Relaxed structures from a DFT study of Rh on Mo's site at the 1/2⟨111⟩ screw dislocation in Mo (Im-3m)

They can include metastable forms and reference structures, such as a clean host or a free molecule. Learned potentials proposed many of the starting structures, and made any amorphous part.

The defect in the dipole's cell (Mo692Rh), relaxed in PBEsol with the first 510 atoms held:
693
Lattice="26.8772 -24.396 1.3538 26.8772 24.396 -1.3538 0 0 8.1315" pbc="T T T"
Mo 27.551 21.079 -1.038
Mo 37.763 12.198 -0.619
Mo 14.741 12.197 -0.55
Mo 18.612 9.994 -0.378
Mo 33.944 9.976 -0.445
Mo 18.611 14.401 -0.379
Mo 33.944 14.419 -0.445
Mo 18.619 5.584 -0.28
Mo 22.465 7.778 -0.258
Mo 30.125 7.75 -0.296
Mo 26.304 9.98 -0.275
Mo 22.466 12.197 -0.3
Mo 30.128 12.197 -0.337
Mo 26.304 14.414 -0.275
Mo 22.464 16.616 -0.258
Mo 30.125 16.645 -0.294
Mo 30.104 3.303 -0.164
Mo 26.291 5.543 -0.197
Mo 26.291 18.851 -0.195
Mo 30.104 21.093 -0.162
Mo 18.591 1.157 -0.052
Mo 9.552 3.385 -0.087
Mo 22.445 3.35 -0.132
Mo 44.13 5.527 -0.096
Mo 26.25 1.105 -0.048
Mo 26.25 23.29 -0.046
Mo 40.315 3.336 0.076
Mo 9.573 7.785 0.066
Mo 33.864 -3.379 0.217
Mo 18.54 -3.298 0.217
Mo 37.721 -1.165 0.218
Mo 14.756 -1.093 0.219
Mo 40.31 7.77 0.152
Mo 46.767 -3.369 0.291
Mo 13.46 5.582 0.335
Mo 13.452 9.99 0.295
Mo 36.489 9.981 0.348
Mo 36.489 14.414 0.348
Mo 42.921 -1.168 0.367
Mo 4.481 -1.073 0.375
Mo 50.574 -1.123 0.409
Mo 36.49 5.544 0.408
Mo 14.707 -5.544 0.492
Mo 46.715 1.072 0.525
Mo 8.275 1.167 0.533
Mo 17.328 7.789 0.514
Mo 32.672 7.75 0.537
Mo 17.321 12.197 0.467
Mo 32.672 12.197 0.495
Mo 32.671 16.646 0.538
Mo 37.745 -9.991 0.606
Mo 37.737 -5.582 0.565
Mo 21.183 9.991 0.593
Mo 28.854 9.975 0.601
Mo 25.027 12.197 0.622
Mo 21.183 14.403 0.593
Mo 28.854 14.42 0.602
Mo 10.887 -7.77 0.749
Mo 36.44 1.092 0.681
Mo 13.476 1.164 0.683
Mo 32.656 3.297 0.683
Mo 17.332 3.379 0.684
Mo 28.844 5.531 0.683
Mo 21.181 5.573 0.682
Mo 25.023 7.767 0.661
Mo 25.022 16.627 0.661
Mo 21.18 18.821 0.681
Mo 28.843 18.864 0.685
Mo 41.624 -7.786 0.834
Mo 10.882 -3.336 0.824
Mo 28.804 1.088 0.845
Mo 24.998 3.333 0.777
Mo 42.866 3.307 0.773
Mo 8.274 5.585 0.841
Mo 24.997 21.062 0.779
Mo 24.946 -1.106 0.948
Mo 21.143 1.14 0.86
Mo 42.856 7.758 0.922
Mo 7.066 -5.528 0.996
Mo 41.644 -3.385 0.987
Mo 32.605 -1.158 0.952
Mo 17.288 -1.068 1.019
Mo 45.495 -5.585 1.072
Mo 39.037 1.108 1.125
Mo 12.16 3.405 1.129
Mo 39.036 5.555 1.128
Mo 12.16 7.783 1.13
Mo 39.037 9.986 1.128
Mo 49.321 -3.351 1.222
Mo 7.031 -1.067 1.238
Mo 17.254 -5.528 1.26
Mo 36.428 -3.385 1.264
Mo 45.468 -1.158 1.301
Mo 35.217 7.758 1.334
Mo 16.033 9.992 1.327
Mo 35.216 12.198 1.302
Mo 16.033 14.403 1.326
Mo 35.217 16.638 1.335
Mo 36.449 -7.785 1.418
Mo 13.438 -3.337 1.432
Mo 3.176 1.141 1.397
Mo 49.269 1.088 1.41
Mo 16.046 5.584 1.418
Mo 31.4 9.973 1.448
Mo 31.4 14.422 1.449
Mo 13.434 -12.198 1.52
Mo 13.433 -7.771 1.506
Mo 35.207 3.307 1.482
Mo 31.394 5.524 1.536
Mo 19.9 7.787 1.502
Mo 23.747 9.985 1.53
Mo 19.897 12.197 1.456
Mo 27.58 12.197 1.513
Mo 23.747 14.409 1.53
Mo 19.899 16.607 1.502
Mo 31.394 18.871 1.538
Mo 40.328 -9.991 1.648
Mo 41.633 1.091 1.572
Mo 10.846 1.166 1.581
Mo 45.417 3.297 1.571
Mo 6.988 3.379 1.576
Mo 19.891 3.368 1.649
Mo 23.737 5.558 1.61
Mo 27.576 7.757 1.552
Mo 27.576 16.637 1.553
Mo 23.736 18.836 1.611
Mo 40.336 -5.583 1.687
Mo 31.358 1.073 1.729
Mo 16.045 1.166 1.726
Mo 27.551 3.316 1.671
Mo 27.551 21.079 1.672
Mo 27.5 -23.273 1.845
Mo 9.613 -5.544 1.763
Mo 27.5 -1.123 1.845
Mo 23.697 1.122 1.766
Mo 41.583 5.543 1.848
Mo 44.204 -7.79 1.866
Mo 35.151 -1.167 1.885
Mo 19.838 -1.074 1.882
Mo 10.861 5.582 1.923
Mo 41.585 9.981 1.909
Mo 44.208 -3.379 2.035
Mo 5.78 -3.297 2.04
Mo 40.35 -1.167 2.029
Mo 9.564 -1.092 2.039
Mo 15.989 -3.308 2.129
Mo 37.763 7.77 2.105
Mo 37.763 12.198 2.091
Mo 35.15 -5.585 2.193
Mo 1.927 -1.089 2.201
Mo 48.02 -1.142 2.214
Mo 37.759 3.336 2.178
Mo 14.747 7.785 2.193
Mo 14.741 12.197 2.161
Mo 15.98 -7.759 2.277
Mo 51.823 1.105 2.303
Mo 5.729 1.157 2.31
Mo 14.768 3.384 2.347
Mo 18.612 9.994 2.332
Mo 33.944 9.976 2.265
Mo 18.611 14.401 2.332
Mo 33.944 14.419 2.266
Mo 44.165 1.067 2.373
Mo 33.943 5.527 2.351
Mo 18.619 5.584 2.431
Mo 30.125 7.75 2.415
Mo 26.304 9.98 2.436
Mo 22.466 12.197 2.411
Mo 30.128 12.197 2.373
Mo 26.304 14.414 2.436
Mo 30.125 16.645 2.417
Mo 39.037 -12.198 2.483
Mo 12.16 -9.986 2.483
Mo 39.036 -7.784 2.481
Mo 12.16 -5.555 2.483
Mo 39.037 -3.406 2.482
Mo 12.159 -1.109 2.486
Mo 30.104 3.303 2.546
Mo 26.291 5.543 2.514
Mo 22.465 7.778 2.452
Mo 22.464 16.616 2.452
Mo 26.291 18.851 2.515
Mo 30.104 21.093 2.549
Mo 33.908 1.067 2.592
Mo 9.552 3.385 2.624
Mo 22.445 3.35 2.579
Mo 44.13 5.527 2.615
Mo 26.25 1.105 2.663
Mo 18.591 1.157 2.659
Mo 26.25 23.29 2.665
Mo 42.922 -5.586 2.769
Mo 8.331 -3.307 2.838
Mo 22.392 -1.089 2.766
Mo 30.053 -1.141 2.751
Mo 40.315 3.336 2.786
Mo 9.573 7.785 2.777
Mo 33.864 -3.379 2.928
Mo 18.54 -3.298 2.928
Mo 37.721 -1.165 2.929
Mo 14.756 -1.093 2.93
Mo 40.31 7.77 2.862
Mo 46.767 -3.369 3.001
Mo 13.46 5.582 3.046
Mo 13.452 9.99 3.005
Mo 42.921 -1.168 3.078
Mo 4.481 -1.073 3.086
Mo 50.574 -1.123 3.12
Mo 36.49 5.544 3.118
Mo 36.489 9.981 3.058
Mo 36.489 14.414 3.059
Mo 14.707 -5.544 3.203
Mo 46.715 1.072 3.236
Mo 8.275 1.167 3.243
Mo 17.328 7.789 3.224
Mo 32.672 7.75 3.247
Mo 17.321 12.197 3.178
Mo 32.672 12.197 3.205
Mo 32.671 16.646 3.249
Mo 37.745 -14.406 3.317
Mo 14.708 -9.982 3.263
Mo 37.745 -9.991 3.316
Mo 37.737 -5.582 3.276
Mo 21.183 9.991 3.303
Mo 28.854 9.975 3.312
Mo 25.027 12.197 3.332
Mo 21.183 14.403 3.303
Mo 28.854 14.42 3.313
Mo 36.441 1.092 3.392
Mo 13.476 1.164 3.394
Mo 32.656 3.297 3.394
Mo 17.332 3.379 3.394
Mo 28.844 5.531 3.393
Mo 21.181 5.573 3.393
Mo 25.023 7.767 3.371
Mo 25.022 16.627 3.372
Mo 21.18 18.821 3.392
Mo 28.844 18.864 3.396
Mo 10.887 -7.77 3.459
Mo 41.624 -7.786 3.545
Mo 10.882 -3.336 3.535
Mo 24.998 3.333 3.488
Mo 42.866 3.307 3.483
Mo 24.997 21.062 3.489
Mo 21.143 1.14 3.571
Mo 28.804 1.088 3.556
Mo 8.274 5.585 3.552
Mo 42.856 7.758 3.633
Mo 7.066 -5.528 3.707
Mo 41.644 -3.385 3.697
Mo 32.605 -1.158 3.663
Mo 17.288 -1.068 3.73
Mo 24.946 -1.106 3.658
Mo 45.495 -5.585 3.782
Mo 39.037 1.108 3.835
Mo 12.16 3.405 3.839
Mo 39.036 5.555 3.839
Mo 12.16 7.783 3.84
Mo 39.037 9.986 3.839
Mo 49.321 -3.351 3.932
Mo 7.031 -1.067 3.949
Mo 17.254 -5.528 3.97
Mo 36.429 -3.385 3.975
Mo 45.468 -1.158 4.011
Mo 35.217 7.758 4.045
Mo 16.033 9.992 4.037
Mo 35.216 12.198 4.013
Mo 16.033 14.403 4.036
Mo 35.217 16.638 4.045
Mo 36.449 -7.785 4.129
Mo 13.438 -3.337 4.143
Mo 3.176 1.141 4.108
Mo 49.269 1.088 4.12
Mo 16.046 5.584 4.129
Mo 13.434 -12.198 4.23
Mo 13.433 -7.771 4.217
Mo 35.207 3.307 4.193
Mo 31.394 5.524 4.246
Mo 19.9 7.787 4.213
Mo 23.747 9.985 4.24
Mo 31.4 9.973 4.158
Mo 19.897 12.197 4.166
Mo 27.58 12.197 4.223
Mo 23.747 14.409 4.24
Mo 31.4 14.422 4.159
Mo 19.899 16.607 4.212
Mo 31.394 18.871 4.248
Mo 41.633 1.091 4.283
Mo 10.846 1.166 4.292
Mo 45.417 3.297 4.281
Mo 6.988 3.379 4.286
Mo 23.737 5.558 4.321
Mo 27.576 7.757 4.262
Mo 27.576 16.637 4.264
Mo 23.736 18.836 4.321
Mo 40.328 -9.991 4.359
Mo 40.336 -5.583 4.398
Mo 31.358 1.073 4.439
Mo 16.045 1.166 4.437
Mo 27.551 3.316 4.381
Mo 19.891 3.368 4.359
Mo 27.551 21.079 4.383
Mo 9.613 -5.544 4.473
Mo 23.697 1.122 4.476
Mo 27.5 -23.273 4.556
Mo 44.204 -7.79 4.576
Mo 35.151 -1.167 4.596
Mo 19.838 -1.074 4.593
Mo 27.5 -1.123 4.556
Mo 41.583 5.543 4.558
Mo 10.861 5.582 4.634
Mo 41.585 9.981 4.619
Mo 44.209 -3.379 4.746
Mo 40.351 -1.167 4.739
Mo 9.564 -1.092 4.749
Mo 5.78 -3.298 4.751
Mo 15.989 -3.308 4.839
Mo 37.763 7.77 4.815
Mo 37.763 12.198 4.802
Mo 35.15 -5.585 4.903
Mo 1.927 -1.089 4.911
Mo 48.02 -1.142 4.924
Mo 37.759 3.336 4.889
Mo 14.747 7.785 4.903
Mo 14.741 12.197 4.871
Mo 15.98 -7.759 4.987
Mo 51.823 1.105 5.013
Mo 5.729 1.157 5.021
Mo 18.612 9.994 5.043
Mo 33.944 9.976 4.976
Mo 18.611 14.401 5.042
Mo 33.944 14.419 4.976
Mo 44.165 1.067 5.083
Mo 14.768 3.384 5.058
Mo 33.943 5.527 5.062
Mo 18.619 5.584 5.141
Mo 30.125 7.75 5.125
Mo 26.304 9.98 5.146
Mo 22.466 12.197 5.121
Mo 30.128 12.197 5.084
Mo 26.304 14.414 5.146
Mo 30.125 16.645 5.127
Mo 39.037 -12.198 5.193
Mo 12.16 -9.986 5.193
Mo 39.036 -7.784 5.192
Mo 12.16 -5.555 5.193
Mo 39.037 -3.406 5.193
Mo 12.159 -1.109 5.196
Mo 26.291 5.543 5.224
Mo 22.465 7.778 5.163
Mo 22.464 16.616 5.163
Mo 26.291 18.851 5.226
Mo 33.908 1.067 5.302
Mo 30.104 3.303 5.257
Mo 9.552 3.385 5.334
Mo 22.445 3.35 5.289
Mo 44.13 5.527 5.325
Mo 30.104 21.093 5.259
Mo 26.25 1.105 5.373
Mo 18.591 1.157 5.369
Mo 26.25 23.29 5.375
Mo 42.922 -5.586 5.48
Mo 8.331 -3.307 5.549
Mo 22.392 -1.089 5.476
Mo 30.053 -1.141 5.462
Mo 40.315 3.336 5.497
Mo 9.573 7.785 5.487
Mo 33.864 -3.379 5.638
Mo 18.54 -3.298 5.638
Mo 37.721 -1.164 5.639
Mo 14.756 -1.093 5.64
Mo 40.31 7.77 5.573
Mo 46.767 -3.369 5.712
Mo 13.452 9.99 5.716
Mo 42.921 -1.168 5.788
Mo 4.481 -1.073 5.796
Mo 50.574 -1.123 5.83
Mo 36.49 5.544 5.829
Mo 13.46 5.582 5.756
Mo 36.489 9.981 5.769
Mo 36.489 14.414 5.769
Mo 14.707 -5.544 5.913
Mo 46.715 1.072 5.946
Mo 17.328 7.789 5.935
Mo 17.321 12.197 5.888
Mo 32.672 12.197 5.916
Mo 37.745 -14.406 6.027
Mo 14.708 -9.982 5.973
Mo 37.745 -9.991 6.027
Mo 37.737 -5.582 5.986
Mo 8.275 1.167 5.954
Mo 32.672 7.75 5.958
Mo 21.183 9.991 6.014
Mo 28.854 9.975 6.022
Mo 25.027 12.197 6.043
Mo 21.183 14.403 6.014
Mo 28.854 14.42 6.024
Mo 32.671 16.646 5.96
Mo 36.44 1.092 6.102
Mo 13.476 1.164 6.105
Mo 32.656 3.297 6.104
Mo 17.332 3.379 6.105
Mo 28.844 5.531 6.104
Mo 21.181 5.573 6.103
Mo 25.023 7.767 6.082
Mo 25.022 16.627 6.083
Mo 21.18 18.821 6.103
Mo 28.844 18.864 6.107
Mo 10.887 -7.77 6.17
Mo 10.882 -3.336 6.245
Mo 24.998 3.333 6.198
Mo 42.866 3.307 6.194
Mo 24.997 21.062 6.2
Mo 41.624 -7.786 6.255
Mo 21.143 1.14 6.281
Mo 28.804 1.088 6.266
Mo 8.274 5.585 6.262
Mo 42.856 7.758 6.343
Mo 7.066 -5.528 6.417
Mo 41.644 -3.385 6.408
Mo 32.605 -1.158 6.374
Mo 17.288 -1.068 6.44
Mo 24.946 -1.106 6.369
Mo 45.495 -5.585 6.493
Mo 39.037 1.108 6.546
Mo 39.036 5.555 6.55
Mo 39.037 9.986 6.549
Mo 49.321 -3.351 6.643
Mo 12.16 3.405 6.55
Mo 12.16 7.783 6.551
Mo 17.254 -5.528 6.681
Mo 36.428 -3.385 6.685
Mo 45.468 -1.158 6.722
Mo 7.031 -1.067 6.659
Mo 16.033 9.992 6.748
Mo 35.216 12.198 6.724
Mo 16.033 14.403 6.747
Mo 36.449 -7.785 6.839
Mo 3.176 1.141 6.819
Mo 49.269 1.088 6.83
Mo 16.046 5.584 6.839
Mo 35.217 7.758 6.756
Mo 35.217 16.638 6.756
Mo 13.434 -12.198 6.941
Mo 13.433 -7.771 6.927
Mo 13.438 -3.337 6.854
Mo 35.207 3.307 6.903
Mo 19.9 7.787 6.924
Mo 31.4 9.973 6.869
Mo 19.897 12.197 6.877
Mo 27.58 12.197 6.934
Mo 31.4 14.422 6.87
Mo 19.899 16.607 6.923
Mo 41.633 1.091 6.994
Mo 10.846 1.166 7.003
Mo 45.417 3.297 6.992
Mo 6.988 3.379 6.997
Mo 31.394 5.524 6.957
Mo 23.737 5.558 7.032
Mo 27.576 7.757 6.973
Mo 23.747 9.985 6.951
Mo 23.747 14.409 6.951
Mo 27.576 16.637 6.974
Mo 23.736 18.836 7.032
Mo 31.394 18.871 6.959
Mo 40.328 -9.991 7.069
Mo 40.336 -5.583 7.108
Mo 31.358 1.073 7.149
Mo 16.045 1.166 7.148
Mo 27.551 3.316 7.092
Mo 19.891 3.368 7.07
Mo 9.613 -5.544 7.184
Mo 23.697 1.122 7.187
Mo 27.5 -23.273 7.266
Mo 44.204 -7.79 7.287
Mo 35.152 -1.167 7.306
Mo 19.838 -1.074 7.304
Mo 27.5 -1.123 7.266
Mo 41.583 5.543 7.269
Mo 10.861 5.582 7.345
Mo 41.585 9.981 7.329
Mo 40.351 -1.167 7.449
Mo 44.209 -3.379 7.457
Mo 5.78 -3.297 7.462
Mo 15.989 -3.308 7.55
Mo 9.564 -1.092 7.46
Mo 37.763 7.77 7.526
Mo 35.15 -5.585 7.614
Mo 1.927 -1.089 7.622
Mo 48.02 -1.142 7.634
Mo 37.759 3.336 7.599
Mo 14.747 7.785 7.614
Mo 15.98 -7.759 7.698
Mo 51.823 1.105 7.724
Mo 5.729 1.157 7.732
Mo 44.165 1.067 7.793
Mo 14.768 3.384 7.769
Mo 33.943 5.527 7.772
Mo 39.037 -12.198 7.903
Mo 12.16 -9.986 7.904
Mo 39.036 -7.784 7.902
Mo 12.16 -5.555 7.904
Mo 39.037 -3.406 7.904
Mo 12.159 -1.109 7.907
Mo 33.908 1.067 8.012
Mo 42.922 -5.586 8.191
Mo 22.392 -1.089 8.187
Mo 30.053 -1.141 8.172
Mo 8.33 -3.307 8.26
Mo 37.745 -14.406 8.737
Mo 14.708 -9.982 8.684
Mo 4.43 3.369 0.609
Mo 46.681 5.525 0.72
Mo 28.752 -3.351 1.032
Mo 24.905 -18.85 1.096
Mo 24.905 -5.546 1.097
Mo 21.093 -3.305 1.065
Mo 32.579 -18.812 1.182
Mo 21.073 -16.645 1.194
Mo 28.738 -16.627 1.153
Mo 24.913 -14.38 1.199
Mo 21.059 -12.198 1.234
Mo 28.688 -12.198 1.226
Mo 24.913 -10.016 1.2
Mo 21.073 -7.752 1.196
Mo 28.737 -7.769 1.153
Mo 32.578 -5.584 1.18
Mo 17.253 -14.42 1.344
Mo 32.583 -14.401 1.279
Mo 17.253 -9.977 1.345
Mo 32.583 -9.996 1.279
Mo 36.455 -12.198 1.45
Mo 23.646 -21.078 1.939
Mo 23.646 -3.318 1.941
Mo 27.459 -18.834 2
Mo 27.459 -5.562 2.001
Mo 31.306 -3.369 1.962
Mo 23.622 -16.636 2.058
Mo 31.295 -16.605 2.109
Mo 27.465 -14.441 2.071
Mo 23.584 -12.198 2.089
Mo 27.466 -9.954 2.071
Mo 23.621 -7.76 2.059
Mo 31.294 -7.79 2.109
Mo 19.803 -5.526 2.076
Mo 19.8 -14.422 2.162
Mo 31.298 -12.198 2.155
Mo 19.801 -9.974 2.163
Mo 35.163 -14.404 2.285
Mo 15.982 -12.198 2.309
Mo 35.163 -9.993 2.285
Mo 47.97 3.303 2.419
Mo 26.199 -21.062 2.832
Mo 26.198 -3.334 2.834
Mo 22.353 -18.865 2.927
Mo 30.017 -18.823 2.929
Mo 26.174 -16.623 2.948
Mo 26.173 -7.773 2.95
Mo 30.016 -5.573 2.928
Mo 22.352 -5.531 2.929
Mo 22.347 -14.418 3.009
Mo 30.009 -14.402 3.019
Rh 26.18 -12.196 2.992
Mo 22.347 -9.978 3.01
Mo 30.009 -9.994 3.019
Mo 18.525 -16.647 3.072
Mo 33.869 -16.606 3.099
Mo 18.525 -12.198 3.115
Mo 33.877 -12.198 3.144
Mo 18.525 -7.751 3.074
Mo 33.868 -7.79 3.097
Mo 4.429 3.369 3.32
Mo 46.68 5.524 3.43
Mo 28.752 -21.045 3.742
Mo 28.751 -3.351 3.742
Mo 24.907 -18.849 3.806
Mo 24.906 -5.547 3.808
Mo 21.092 -3.305 3.775
Mo 32.578 -18.81 3.892
Mo 21.073 -16.643 3.905
Mo 28.731 -16.615 3.869
Mo 24.874 -14.444 3.895
Mo 21.072 -12.198 3.949
Mo 28.768 -12.198 3.923
Mo 24.874 -9.952 3.896
Mo 21.073 -7.753 3.907
Mo 28.731 -7.781 3.87
Mo 32.577 -5.585 3.89
Mo 32.582 -14.401 3.99
Mo 32.582 -9.995 3.989
Mo 17.255 -14.42 4.055
Mo 17.254 -9.977 4.055
Mo 36.455 -12.198 4.161
Mo 23.645 -21.08 4.649
Mo 27.46 -18.834 4.71
Mo 27.46 -5.562 4.711
Mo 31.305 -3.369 4.673
Mo 23.645 -3.317 4.651
Mo 23.615 -16.647 4.773
Mo 31.295 -16.607 4.82
Mo 27.428 -14.374 4.767
Mo 23.656 -12.198 4.785
Mo 27.428 -10.022 4.767
Mo 31.295 -7.789 4.819
Mo 23.615 -7.749 4.775
Mo 19.803 -5.525 4.786
Mo 19.798 -14.422 4.873
Mo 31.312 -12.198 4.872
Mo 19.799 -9.975 4.874
Mo 35.164 -14.403 4.996
Mo 15.982 -12.198 5.019
Mo 35.164 -9.993 4.995
Mo 47.97 3.304 5.129
Mo 26.199 -21.061 5.542
Mo 26.198 -3.335 5.544
Mo 22.355 -18.862 5.638
Mo 30.016 -18.821 5.639
Mo 30.015 -5.575 5.639
Mo 22.354 -5.534 5.64
Mo 26.175 -16.625 5.659
Mo 22.344 -14.418 5.72
Mo 30.011 -14.404 5.729
Mo 26.17 -12.198 5.727
Mo 22.344 -9.978 5.721
Mo 30.011 -9.992 5.729
Mo 26.175 -7.77 5.66
Mo 18.527 -16.646 5.783
Mo 33.869 -16.605 5.809
Mo 18.526 -12.198 5.826
Mo 18.527 -7.751 5.784
Mo 33.868 -7.791 5.807
Mo 33.872 -12.198 5.856
Mo 4.429 3.37 6.031
Mo 46.68 5.525 6.141
Mo 28.752 -21.045 6.453
Mo 24.906 -18.852 6.517
Mo 24.905 -5.544 6.519
Mo 28.751 -3.351 6.453
Mo 21.093 -3.306 6.486
Mo 32.578 -18.811 6.602
Mo 21.072 -16.645 6.616
Mo 28.724 -16.603 6.572
Mo 24.894 -14.413 6.595
Mo 28.729 -12.198 6.622
Mo 24.894 -9.984 6.596
Mo 21.072 -7.751 6.618
Mo 28.723 -7.793 6.572
Mo 32.578 -5.585 6.601
Mo 32.585 -14.401 6.701
Mo 21.084 -12.198 6.651
Mo 32.585 -9.995 6.701
Mo 17.254 -14.42 6.765
Mo 17.254 -9.977 6.766
Mo 36.454 -12.198 6.871
Mo 23.646 -21.079 7.36
Mo 27.46 -18.836 7.42
Mo 27.46 -5.56 7.421
Mo 31.305 -3.371 7.384
Mo 23.646 -3.318 7.362
Mo 23.628 -16.625 7.486
Mo 31.297 -16.608 7.53
Mo 27.448 -14.408 7.503
Mo 23.62 -12.198 7.522
Mo 27.448 -9.988 7.503
Mo 23.628 -7.772 7.488
Mo 31.296 -7.788 7.529
Mo 19.802 -5.526 7.497
Mo 19.797 -14.423 7.583
Mo 31.283 -12.198 7.584
Mo 19.797 -9.974 7.584
Mo 35.163 -14.404 7.706
Mo 15.983 -12.198 7.73
Mo 35.163 -9.993 7.706
Mo 47.97 3.303 7.84
Mo 26.2 -21.061 8.253
Mo 22.353 -18.864 8.347
Mo 30.015 -18.818 8.348
Mo 30.014 -5.578 8.348
Mo 22.353 -5.533 8.35
Mo 26.199 -3.335 8.255
Mo 26.173 -16.626 8.37
Mo 22.345 -14.42 8.43
Mo 30.012 -14.402 8.44
Mo 26.17 -12.198 8.385
Mo 22.345 -9.976 8.431
Mo 30.011 -9.994 8.44
Mo 26.173 -7.77 8.371
Mo 18.526 -16.645 8.494
Mo 33.868 -16.606 8.52
Mo 18.529 -12.198 8.536
Mo 18.526 -7.752 8.495
Mo 33.867 -7.79 8.518
Mo 33.874 -12.198 8.565
Mo 28.753 -21.045 9.163
